Relaxed structures from a DFT study of CO2 adsorbed on hydroxylated bixbyite Y2O3(111), with 3.1 bridging OH per nm²

They can include metastable forms and reference structures, such as a clean host or a free molecule. Learned potentials proposed many of the starting structures, and made any amorphous part.

A slab (CH12O80Y48), relaxed in r2SCAN+rVV10 with the first 49 atoms held:
141
Lattice="14.9658 0 0 -7.4829 12.9608 0 0 0 28" pbc="T T F"
H -1.825 3.313 5.002
H 5.525 9.718 5.001
H -3.696 12.884 5
H 0.259 6.599 5.153
H -1.896 9.438 5.152
H 1.629 9.884 5.155
O -1.912 3.443 5.949
O 5.454 9.578 5.948
O -3.539 12.895 5.947
O 0.044 6.606 6.089
O -1.782 9.615 6.089
O 1.737 9.692 6.09
O 3.625 6.319 6.573
O -3.821 6.657 6.573
O 0.195 12.936 6.573
O 10.947 0.073 6.771
O 9.253 3.142 6.771
O 2.075 3.438 6.77
O 5.58 3.372 6.772
O 7.615 6.438 6.772
O 9.425 9.44 6.77
Y -1.958 5.545 7.085
Y 3.656 8.487 7.086
Y -1.699 11.879 7.085
Y 3.739 2.058 7.239
Y 7.326 2.067 7.162
Y 11.31 2.204 7.24
Y 9.509 5.306 7.162
Y 5.612 5.577 7.162
Y 7.397 8.688 7.24
Y 1.765 5.472 7.426
Y -0.001 8.637 7.362
Y -3.624 8.691 7.426
Y 1.857 11.748 7.427
Y 0.221 2.395 7.503
Y -5.519 11.567 7.505
Y 5.295 11.95 7.504
O 1.839 0.818 7.775
O 13.335 1.179 7.775
O 7.274 10.954 7.776
O 5.481 0.798 8.087
O 11.531 4.343 8.086
O -0.264 4.528 8.118
O 5.435 7.81 8.087
O 3.69 10.464 8.118
O -3.429 10.92 8.118
O -1.657 7.545 8.301
O 1.773 7.75 8.301
O -0.12 10.617 8.302
O 7.568 2.32 9.303
O 5.701 5.243 9.309
O 9.175 5.399 9.308
O 11.026 1.928 9.474
O 3.637 2.444 9.474
O 7.78 8.584 9.479
O 2.055 5.166 9.646
O -4.033 8.604 9.643
O 1.99 12.153 9.64
O 0.23 2.151 9.731
O -5.744 11.682 9.735
O 5.497 12.074 9.735
Y 2.097 0.947 10.11
Y 13.093 1.345 10.11
Y 7.251 10.666 10.091
Y 5.613 1.337 10.186
Y 10.994 4.19 10.187
Y 5.84 7.41 10.192
Y 0.011 4.333 10.324
Y -3.745 10.785 10.321
Y 3.711 10.799 10.328
Y 7.484 4.315 10.36
Y 9.126 1.22 10.479
Y 3.975 4.436 10.482
Y 9.354 7.295 10.489
Y -2.083 7.681 10.547
Y 0.204 10.946 10.52
Y 1.901 7.314 10.566
O -0.191 6.498 10.937
O 1.943 9.541 10.902
O -1.765 9.906 10.914
O 4.017 0.019 11.005
O 12.931 3.471 10.999
O 5.487 9.455 11.017
O 7.182 0.07 11.178
O 11.328 6.191 11.188
O 3.966 6.692 11.227
O 5.784 3.219 11.385
O 9.273 3.395 11.389
O 7.399 6.333 11.386
O 13.178 0.853 12.343
O 1.628 1.092 12.347
O 7.588 10.979 12.357
O 0.273 4.1 12.513
O -4.071 10.651 12.525
O 9.536 0.832 12.565
O 3.426 4.234 12.584
O 9.485 7.833 12.592
O 3.775 11.088 12.56
O 0.156 10.667 12.837
O 1.709 7.498 12.886
O -1.818 7.806 12.866
Y -1.761 3.161 13.204
Y -0.158 6.229 13.188
Y 2.069 9.758 13.197
Y 5.707 9.928 13.162
Y -1.997 10.011 13.157
Y -3.883 12.893 13.214
Y 14.955 0.012 13.298
Y -3.717 6.574 13.424
Y 0.071 12.924 13.432
Y 9.36 3.053 13.541
Y 5.459 3.278 13.539
Y 3.624 6.247 13.47
Y 7.644 6.551 13.535
Y 11.295 0.149 13.579
Y 1.92 3.049 13.588
Y 9.189 9.71 13.585
O 7.354 2.189 13.916
O -2.047 5.196 13.859
O 9.401 5.262 13.913
O 5.727 5.439 13.87
O -1.965 12.15 13.862
O 3.793 1.947 14.097
O 11.354 2.314 14.08
O 4.09 8.57 14.071
O 7.257 8.668 14.057
O -0.069 2.015 14.562
O 1.721 5.149 14.62
O 5.745 11.898 14.556
O -5.712 11.969 14.561
O -3.9 8.735 14.694
O 1.964 12.09 14.65
C 3.315 8.338 15.168
H -0.292 2.067 15.495
H 1.866 5.536 15.49
O 2.502 9.259 15.473
H 1.976 11.601 15.479
H 5.825 11.683 15.489
H -5.587 12.162 15.494
H -3.725 8.748 15.639
O 3.388 7.19 15.665

A slab (CH12O80Y48), relaxed in r2SCAN+rVV10 with the first 49 atoms held:
141
Lattice="14.9658 0 0 -7.4829 12.9608 0 0 0 28" pbc="T T F"
H -1.825 3.313 5.002
H 5.525 9.718 5.001
H -3.696 12.884 5
H 0.259 6.599 5.153
H -1.896 9.438 5.152
H 1.629 9.884 5.155
O -1.912 3.443 5.949
O 5.454 9.578 5.948
O -3.539 12.895 5.947
O 0.044 6.606 6.089
O -1.782 9.615 6.089
O 1.737 9.692 6.09
O 3.625 6.319 6.573
O -3.821 6.657 6.573
O 0.195 12.936 6.573
O 10.947 0.073 6.771
O 9.253 3.142 6.771
O 2.075 3.438 6.77
O 5.58 3.372 6.772
O 7.615 6.438 6.772
O 9.425 9.44 6.77
Y -1.958 5.545 7.085
Y 3.656 8.487 7.086
Y -1.699 11.879 7.085
Y 3.739 2.058 7.239
Y 7.326 2.067 7.162
Y 11.31 2.204 7.24
Y 9.509 5.306 7.162
Y 5.612 5.577 7.162
Y 7.397 8.688 7.24
Y 1.765 5.472 7.426
Y -0.001 8.637 7.362
Y -3.624 8.691 7.426
Y 1.857 11.748 7.427
Y 0.221 2.395 7.503
Y -5.519 11.567 7.505
Y 5.295 11.95 7.504
O 1.839 0.818 7.775
O 13.335 1.179 7.775
O 7.274 10.954 7.776
O 5.481 0.798 8.087
O 11.531 4.343 8.086
O -0.264 4.528 8.118
O 5.435 7.81 8.087
O 3.69 10.464 8.118
O -3.429 10.92 8.118
O -1.657 7.545 8.301
O 1.773 7.75 8.301
O -0.12 10.617 8.302
O 7.571 2.312 9.309
O 5.699 5.242 9.308
O 9.169 5.389 9.303
O 11.028 1.923 9.474
O 3.638 2.442 9.479
O 7.779 8.581 9.474
O 2.044 5.162 9.643
O -4.041 8.604 9.639
O 1.978 12.153 9.647
O 0.235 2.142 9.733
O -5.727 11.68 9.736
O 5.501 12.08 9.732
Y 2.099 0.944 10.091
Y 13.094 1.339 10.109
Y 7.251 10.662 10.111
Y 5.625 1.348 10.192
Y 10.997 4.188 10.186
Y 5.836 7.421 10.188
Y 0.011 4.321 10.321
Y -3.73 10.771 10.328
Y 3.721 10.799 10.324
Y 7.483 4.319 10.36
Y 9.133 1.22 10.482
Y 3.968 4.449 10.489
Y 1.869 7.313 10.547
Y 9.342 7.289 10.478
Y -2.103 7.661 10.52
Y 0.195 10.946 10.566
O -0.218 6.476 10.914
O 1.947 9.543 10.937
O -1.756 9.869 10.903
O 4.029 0.02 11.016
O 12.938 3.466 11.005
O 5.49 9.459 11
O 7.184 0.084 11.227
O 11.311 6.181 11.178
O 3.936 6.711 11.188
O 5.778 3.237 11.386
O 9.282 3.395 11.385
O 7.385 6.328 11.388
O 13.203 0.861 12.346
O 7.634 10.982 12.343
O 1.66 1.08 12.356
O 0.291 4.107 12.525
O 3.791 11.144 12.513
O 9.582 0.846 12.584
O 3.436 4.293 12.592
O 9.472 7.839 12.564
O -4.011 10.681 12.561
O -1.838 7.76 12.838
O 1.628 7.48 12.866
O 0.131 10.688 12.887
Y -1.746 3.148 13.213
Y -0.192 6.223 13.157
Y 2.164 9.706 13.188
Y -2.005 9.871 13.197
Y 5.623 9.852 13.205
Y -3.974 12.936 13.162
Y 7.474 12.943 13.298
Y 3.645 6.45 13.424
Y -3.75 6.556 13.432
Y 7.74 0.012 13.471
Y 9.394 3.085 13.539
Y 5.466 3.34 13.535
Y 7.638 6.576 13.541
Y 11.362 0.135 13.588
Y 1.958 3.099 13.584
Y 9.185 9.703 13.58
O 7.388 2.236 13.87
O -2.061 5.181 13.861
O 9.389 5.271 13.915
O 5.704 5.506 13.913
O 4.002 8.586 13.859
O 3.826 1.948 14.057
O 11.38 2.309 14.096
O 7.279 8.672 14.08
O -1.988 12.218 14.069
O -0.032 2.027 14.56
O 2.161 11.876 14.621
O 5.768 11.891 14.562
O -5.698 11.985 14.555
O 1.865 5.212 14.695
O -3.984 8.604 14.655
C -1.403 11.662 15.168
H -0.263 2.039 15.493
H -3.564 8.858 15.484
O -1.8 10.498 15.474
H 5.835 11.674 15.496
H 1.754 11.809 15.493
H -5.552 12.162 15.488
H 1.768 5.357 15.64
O -0.444 12.296 15.666

A slab (CH12O80Y48), relaxed in r2SCAN+rVV10 with the first 49 atoms held:
141
Lattice="14.9658 0 0 -7.4829 12.9608 0 0 0 28" pbc="T T F"
H -1.825 3.313 5.002
H 5.525 9.718 5.001
H -3.696 12.884 5
H 0.259 6.599 5.153
H -1.896 9.438 5.152
H 1.629 9.884 5.155
O -1.912 3.443 5.949
O 5.454 9.578 5.948
O -3.539 12.895 5.947
O 0.044 6.606 6.089
O -1.782 9.615 6.089
O 1.737 9.692 6.09
O 3.625 6.319 6.573
O -3.821 6.657 6.573
O 0.195 12.936 6.573
O 10.947 0.073 6.771
O 9.253 3.142 6.771
O 2.075 3.438 6.77
O 5.58 3.372 6.772
O 7.615 6.438 6.772
O 9.425 9.44 6.77
Y -1.958 5.545 7.085
Y 3.656 8.487 7.086
Y -1.699 11.879 7.085
Y 3.739 2.058 7.239
Y 7.326 2.067 7.162
Y 11.31 2.204 7.24
Y 9.509 5.306 7.162
Y 5.612 5.577 7.162
Y 7.397 8.688 7.24
Y 1.765 5.472 7.426
Y -0.001 8.637 7.362
Y -3.624 8.691 7.426
Y 1.857 11.748 7.427
Y 0.221 2.395 7.503
Y -5.519 11.567 7.505
Y 5.295 11.95 7.504
O 1.839 0.818 7.775
O 13.335 1.179 7.775
O 7.274 10.954 7.776
O 5.481 0.798 8.087
O 11.531 4.343 8.086
O -0.264 4.528 8.118
O 5.435 7.81 8.087
O 3.69 10.464 8.118
O -3.429 10.92 8.118
O -1.657 7.545 8.301
O 1.773 7.75 8.301
O -0.12 10.617 8.302
O 7.576 2.308 9.326
O 5.703 5.234 9.315
O 9.166 5.383 9.313
O 11.018 1.921 9.483
O 3.647 2.451 9.484
O 7.782 8.576 9.476
O 2.045 5.158 9.642
O -4.042 8.601 9.639
O 1.99 12.15 9.646
O 0.227 2.151 9.726
O -5.738 11.684 9.729
O 5.508 12.078 9.728
Y 2.1 0.947 10.105
Y 13.093 1.338 10.107
Y 7.254 10.661 10.108
Y 5.623 1.344 10.212
Y 10.991 4.184 10.179
Y 5.838 7.418 10.191
Y 0.004 4.327 10.313
Y -3.745 10.791 10.317
Y 3.736 10.793 10.315
Y 7.472 4.311 10.384
Y 9.121 1.197 10.521
Y 3.967 4.447 10.496
Y 1.867 7.307 10.534
Y 9.344 7.289 10.489
Y -2.107 7.679 10.532
Y 0.217 10.924 10.528
O -0.225 6.488 10.907
O 1.973 9.53 10.907
O -1.762 9.898 10.907
O 4.021 0.022 10.997
O 12.929 3.467 10.997
O 5.497 9.454 11.004
O 7.202 0.043 11.209
O 11.313 6.182 11.186
O 3.931 6.717 11.179
O 5.779 3.238 11.446
O 9.289 3.383 11.416
O 7.394 6.332 11.397
O 13.181 0.856 12.344
O 1.614 1.107 12.327
O 7.624 10.976 12.345
O 0.261 4.125 12.514
O -4.066 10.658 12.515
O 3.799 11.152 12.5
O 3.396 4.322 12.604
O 9.481 7.834 12.592
O 9.518 0.841 12.654
O -1.845 7.791 12.846
O 1.623 7.489 12.852
O 0.177 10.595 12.859
Y -2.013 9.996 13.15
Y -1.735 3.155 13.195
Y -0.205 6.242 13.151
Y 2.2 9.679 13.169
Y 5.638 9.858 13.208
Y -3.867 12.909 13.202
Y 7.484 12.949 13.283
Y 3.614 6.485 13.419
Y -3.73 6.583 13.419
Y 9.474 3.076 13.536
Y 7.64 6.584 13.549
Y 0.15 12.728 13.485
Y 11.338 0.118 13.578
Y 1.903 3.077 13.57
Y 5.289 3.463 13.607
Y 9.18 9.73 13.573
O 7.302 2.261 13.821
O -1.949 12.136 13.83
O -2.072 5.186 13.859
O 9.401 5.252 13.924
O 5.659 5.608 13.882
O 4.014 8.598 13.869
O 3.741 1.973 14.048
O 11.395 2.312 14.088
O 7.289 8.678 14.093
O -0.055 2.027 14.557
O 2.132 11.727 14.627
O 5.753 11.896 14.562
O -5.694 11.984 14.552
O 1.81 5.233 14.683
O -3.871 8.752 14.678
C 7.07 1.983 15.159
H -0.292 2.04 15.488
H 5.843 11.68 15.494
H -5.563 12.188 15.482
O 7.68 0.963 15.585
H 1.729 5.351 15.633
H -3.718 8.768 15.626
H 1.933 11.794 15.566
O 6.274 2.748 15.735
